Relaxed structures: Pa-3 MgTe2(110) on I-42d CuInS2(110)

2 cells of MgTe2(110) on 3 of CuInS2(110), with [001] along [1-11]; the film is strained by −3.5% and −4.4% in the plane and +3.0% along its normal. The learned potential PET-MAD placed the film on the substrate, for up to three pairs of terminations. DFT then relaxed up to 6 Å on each side of the interface, with the rest of the substrate held and the rest of the film rigid, and the same atoms of each slab alone.

The interface (36 Cu, 36 In, 36 Mg, 72 S and 72 Te atoms), relaxed in r2SCAN+rVV10:
252
Lattice="6.7768 0 0 -0.1764 19.1043 0 0 0 60.48" pbc="T T F"
S 1.046 3.769 7.301
S 5.505 10.137 7.301
S 3.187 16.505 7.301
S 5.702 0.843 7.425
S 3.384 7.211 7.425
S 1.066 13.579 7.425
In 1.35 5.997 8.033
In 5.809 12.365 8.033
In 3.491 18.733 8.033
Cu 5.923 2.984 8.101
Cu 3.605 9.352 8.101
Cu 1.288 15.72 8.101
Cu 2.058 3.312 9.283
Cu 6.517 9.68 9.283
Cu 4.199 16.048 9.283
S 4.342 3.916 9.37
S 2.024 10.284 9.37
S 6.483 16.652 9.37
In 0.067 0.03 9.45
In 4.526 6.399 9.45
In 2.209 12.767 9.45
S 2.329 0.976 9.59
S 0.012 7.344 9.59
S 4.471 13.712 9.59
S 1.138 4.064 11.276
S 5.597 10.432 11.276
S 3.279 16.8 11.276
Cu 3.407 -0.001 11.385
In 5.593 3.179 11.385
Cu 1.089 6.367 11.385
In 3.276 9.547 11.385
Cu 5.548 12.735 11.385
In 0.958 15.915 11.385
S 5.591 0.704 11.51
S 3.273 7.072 11.51
S 0.955 13.44 11.51
S 2.187 0.704 13.222
S 6.646 7.072 13.222
S 4.328 13.44 13.222
Cu 0 0 13.335
In 2.229 3.184 13.335
Cu 4.459 6.368 13.335
In -0.088 9.552 13.335
Cu 2.141 12.736 13.335
In 4.371 15.92 13.335
S 4.546 4.072 13.447
S 2.228 10.441 13.447
S -0.09 16.809 13.447
S 5.705 0.888 15.165
S 3.387 7.256 15.165
S 1.069 13.625 15.165
In 3.388 0 15.278
Cu 5.618 3.184 15.278
In 1.071 6.368 15.278
Cu 3.3 9.552 15.278
In 5.53 12.736 15.278
Cu 0.983 15.92 15.278
S 1.028 3.888 15.391
S 5.487 10.256 15.391
S 3.169 16.624 15.391
S 4.416 3.888 17.109
S 2.099 10.256 17.109
S 6.558 16.624 17.109
In 0 0 17.221
Cu 2.229 3.184 17.221
In 4.459 6.368 17.221
Cu -0.088 9.552 17.221
In 2.141 12.736 17.221
Cu 4.371 15.92 17.221
S 2.316 0.888 17.334
S -0.001 7.256 17.334
S 4.458 13.625 17.334
S 1.157 4.072 19.052
S 5.617 10.441 19.052
S 3.299 16.809 19.052
Cu 3.388 0 19.165
In 5.618 3.184 19.165
Cu 1.071 6.368 19.165
In 3.3 9.552 19.165
Cu 5.53 12.736 19.165
In 0.983 15.92 19.165
S 5.575 0.704 19.278
S 3.257 7.072 19.278
S 0.94 13.44 19.278
S 2.187 0.704 20.996
S 6.646 7.072 20.996
S 4.328 13.44 20.996
Cu 0 0 21.108
In 2.229 3.184 21.108
Cu 4.459 6.368 21.108
In -0.088 9.552 21.108
Cu 2.141 12.736 21.108
In 4.371 15.92 21.108
S 4.546 4.072 21.221
S 2.228 10.441 21.221
S -0.09 16.809 21.221
S 5.705 0.888 22.939
S 3.387 7.256 22.939
S 1.069 13.625 22.939
In 3.388 0 23.052
Cu 5.618 3.184 23.052
In 1.071 6.368 23.052
Cu 3.3 9.552 23.052
In 5.53 12.736 23.052
Cu 0.983 15.92 23.052
S 1.028 3.888 23.165
S 5.487 10.256 23.165
S 3.169 16.624 23.165
S 6.573 16.642 24.847
S 4.391 3.868 24.898
S 2.147 10.28 24.886
Cu 4.434 15.878 24.917
In 0.016 0.014 25.018
Cu 2.184 3.211 25.045
In 4.379 6.342 25.008
Cu -0.037 9.554 24.975
In 2.16 12.761 25.012
S 2.34 0.911 25.122
S 6.677 7.263 25.096
S 4.505 13.604 25.132
S 3.289 16.805 26.636
S 1.061 4.218 26.814
S 5.751 10.449 26.834
S 2.919 7.107 26.885
In 3.437 9.558 26.912
Cu 3.303 19.073 26.944
In 5.599 3.175 26.96
Cu 5.625 12.714 26.975
In 0.976 15.993 26.964
S 5.669 0.722 27.129
S 1.015 13.489 27.082
Cu 0.579 6.5 27.182
Cu 4.233 6.205 28.431
In 2.189 2.979 28.621
In 4.381 15.754 28.63
Cu 2.39 12.636 28.708
S 6.488 16.962 28.817
Cu 0.312 0.13 28.932
S 2.523 0.601 28.867
S 4.551 13.315 28.874
S 4.47 4.039 29.017
S 6.096 7.295 28.96
In 0.056 9.662 28.98
S 2.45 10.369 28.98
Te 2.243 6.7 30.433
Te 2.427 16.277 30.495
Te 1.361 13.47 31.063
Te 1.372 3.69 31.207
Mg 4.01 12.371 31.219
Te 6.638 1.247 31.282
Mg 4.218 2.739 31.387
Mg 4.667 7.463 31.441
Te 6.549 11.031 31.436
Mg 4.296 17.026 32.24
Te 0.398 7.207 32.544
Te 0.137 16.826 32.679
Te 3.417 9.772 32.771
Te 3.38 0.376 32.918
Te 4.82 13.339 33.915
Mg 0.785 0.138 33.994
Te 5.064 3.823 33.956
Mg 0.836 9.677 33.972
Mg 0.664 14.435 33.973
Te 3.616 6.13 34.057
Mg 0.95 4.973 34.16
Te 3.259 15.538 34.333
Te 4.985 9.748 35.064
Te 5.005 0.229 35.163
Te 1.659 2.542 35.465
Te 1.565 12.103 35.451
Mg 4.264 2.582 36.605
Te 0.081 6.212 36.6
Mg 4.217 7.357 36.603
Te 1.575 8.502 36.603
Mg 4.176 12.134 36.605
Te -0.007 15.764 36.6
Mg 4.129 16.909 36.603
Te 1.487 18.054 36.603
Te 0.084 2.567 37.737
Te -0.004 12.119 37.737
Te 3.453 4.967 38.038
Te 3.365 14.519 38.038
Mg 0.894 0.189 39.167
Te 3.529 1.336 39.171
Mg 0.851 4.973 39.165
Te 4.949 8.599 39.162
Mg 0.806 9.741 39.167
Te 3.441 10.888 39.171
Mg 0.763 14.525 39.165
Te 4.861 18.151 39.162
Te 5.031 4.97 40.299
Te 4.943 14.522 40.299
Te 1.619 7.371 40.603
Te 1.531 16.923 40.603
Te 0.125 1.436 41.728
Mg 4.261 2.581 41.732
Te 1.619 3.726 41.731
Mg 4.22 7.358 41.733
Te 0.037 10.988 41.728
Mg 4.173 12.133 41.732
Te 1.531 13.278 41.731
Mg 4.132 16.91 41.733
Te 0.04 7.343 42.865
Te -0.048 16.895 42.865
Te 3.497 0.191 43.166
Te 3.409 9.743 43.166
Mg 0.895 0.197 44.293
Te 4.993 3.822 44.29
Mg 0.85 4.965 44.295
Te 3.485 6.112 44.299
Mg 0.807 9.749 44.293
Te 4.905 13.375 44.29
Mg 0.762 14.517 44.295
Te 3.397 15.664 44.299
Te 5.075 0.194 45.427
Te 4.987 9.746 45.427
Te 1.663 2.595 45.731
Te 1.575 12.147 45.731
Mg 4.264 2.582 46.861
Te 0.081 6.212 46.856
Mg 4.217 7.357 46.86
Te 1.575 8.502 46.859
Mg 4.176 12.134 46.861
Te -0.007 15.764 46.856
Mg 4.129 16.909 46.86
Te 1.487 18.054 46.859
Te 0.097 2.593 48.007
Te 0.009 12.145 48.007
Te 3.464 4.969 48.223
Te 3.376 14.521 48.223
Te 3.453 1.301 49.333
Te 4.958 8.634 49.278
Te 3.365 10.853 49.333
Te 4.87 18.186 49.278
Mg 0.984 4.947 49.529
Mg 0.895 14.499 49.529
Mg 0.832 0.249 49.571
Mg 0.743 9.801 49.571
Te 5.083 5.048 50.478
Te 4.994 14.6 50.478
Te 1.498 7.435 51.102
Te 1.41 16.987 51.102
Mg 4.335 2.624 51.609
Mg 4.247 12.176 51.609
Mg 4.261 7.409 51.67
Mg 4.173 16.961 51.67
Te 1.731 3.666 52.082
Te 1.643 13.219 52.082
Te 0.066 1.448 52.178
Te -0.022 11 52.178
Te 6.519 7.266 53.243
Te 6.431 16.818 53.243

The strained slab of Pa-3 MgTe2(110) alone (36 Mg and 72 Te atoms), relaxed in r2SCAN+rVV10:
108
Lattice="6.7768 0 0 -0.1764 19.1043 0 0 0 38.4" pbc="T T F"
Te 1.825 7.426 7.66
Te 1.737 16.977 7.659
Te 1.628 3.751 8.698
Te 1.542 13.308 8.697
Te 6.753 1.515 8.821
Te 6.667 11.072 8.822
Mg 4.094 7.351 9.219
Mg 4.006 16.903 9.218
Mg 4.15 2.587 9.283
Mg 4.062 12.141 9.283
Te 0.083 7.306 9.813
Te -0.005 16.858 9.812
Te 3.396 0.168 10.444
Te 3.308 9.721 10.444
Mg 0.869 4.93 11.329
Mg 0.781 14.482 11.329
Mg 0.713 0.251 11.382
Mg 0.625 9.805 11.383
Te 5.013 3.888 11.579
Te 3.43 6.115 11.626
Te 4.925 13.44 11.579
Te 3.342 15.667 11.626
Te 5.009 0.224 12.688
Te 4.921 9.776 12.688
Te 1.596 2.604 12.926
Te 1.508 12.157 12.927
Mg 4.21 2.612 14.073
Te 0.027 6.242 14.068
Mg 4.164 7.387 14.072
Te 1.522 8.532 14.071
Mg 4.122 12.164 14.073
Te -0.061 15.794 14.068
Mg 4.075 16.939 14.072
Te 1.433 18.084 14.071
Te 0.03 2.597 15.205
Te -0.058 12.149 15.205
Te 3.399 4.997 15.506
Te 3.311 14.549 15.506
Mg 0.841 0.218 16.635
Te 3.475 1.366 16.64
Mg 0.797 5.003 16.633
Te 4.895 8.629 16.63
Mg 0.752 9.771 16.635
Te 3.387 10.918 16.64
Mg 0.709 14.555 16.633
Te 4.807 18.181 16.63
Te 4.978 5 17.767
Te 4.889 14.552 17.767
Te 1.565 7.401 18.071
Te 1.477 16.953 18.071
Te 0.071 1.466 19.196
Mg 4.208 2.611 19.2
Te 1.566 3.756 19.199
Mg 4.166 7.388 19.201
Te -0.017 11.018 19.196
Mg 4.12 12.163 19.2
Te 1.477 13.308 19.199
Mg 4.078 16.94 19.201
Te -0.014 7.373 20.333
Te -0.102 16.925 20.333
Te 3.443 0.22 20.634
Te 3.355 9.773 20.634
Mg 0.842 0.227 21.761
Te 4.939 3.852 21.759
Mg 0.796 4.994 21.763
Te 3.431 6.142 21.768
Mg 0.753 9.779 21.761
Te 4.851 13.405 21.759
Mg 0.708 14.547 21.763
Te 3.343 15.694 21.768
Te 5.022 0.224 22.895
Te 4.933 9.776 22.895
Te 1.609 2.625 23.199
Te 1.521 12.177 23.199
Mg 4.21 2.612 24.329
Te 0.027 6.242 24.324
Mg 4.164 7.387 24.328
Te 1.522 8.532 24.327
Mg 4.122 12.164 24.329
Te -0.061 15.794 24.324
Mg 4.075 16.939 24.328
Te 1.433 18.084 24.327
Te 0.044 2.623 25.476
Te -0.045 12.175 25.476
Te 3.41 4.998 25.691
Te 3.322 14.551 25.691
Te 4.904 8.664 26.746
Te 4.816 18.216 26.746
Te 3.399 1.33 26.802
Te 3.311 10.883 26.802
Mg 0.778 0.279 27.039
Mg 0.93 4.977 26.997
Mg 0.69 9.831 27.039
Mg 0.842 14.529 26.997
Te 5.029 5.078 27.947
Te 4.941 14.63 27.947
Te 1.444 7.465 28.57
Te 1.356 17.017 28.57
Mg 4.281 2.654 29.077
Mg 4.207 7.438 29.138
Mg 4.193 12.206 29.077
Mg 4.119 16.991 29.138
Te 0.012 1.478 29.646
Te 1.677 3.696 29.55
Te -0.076 11.03 29.646
Te 1.589 13.248 29.55
Te 6.465 7.296 30.711
Te 6.377 16.848 30.711
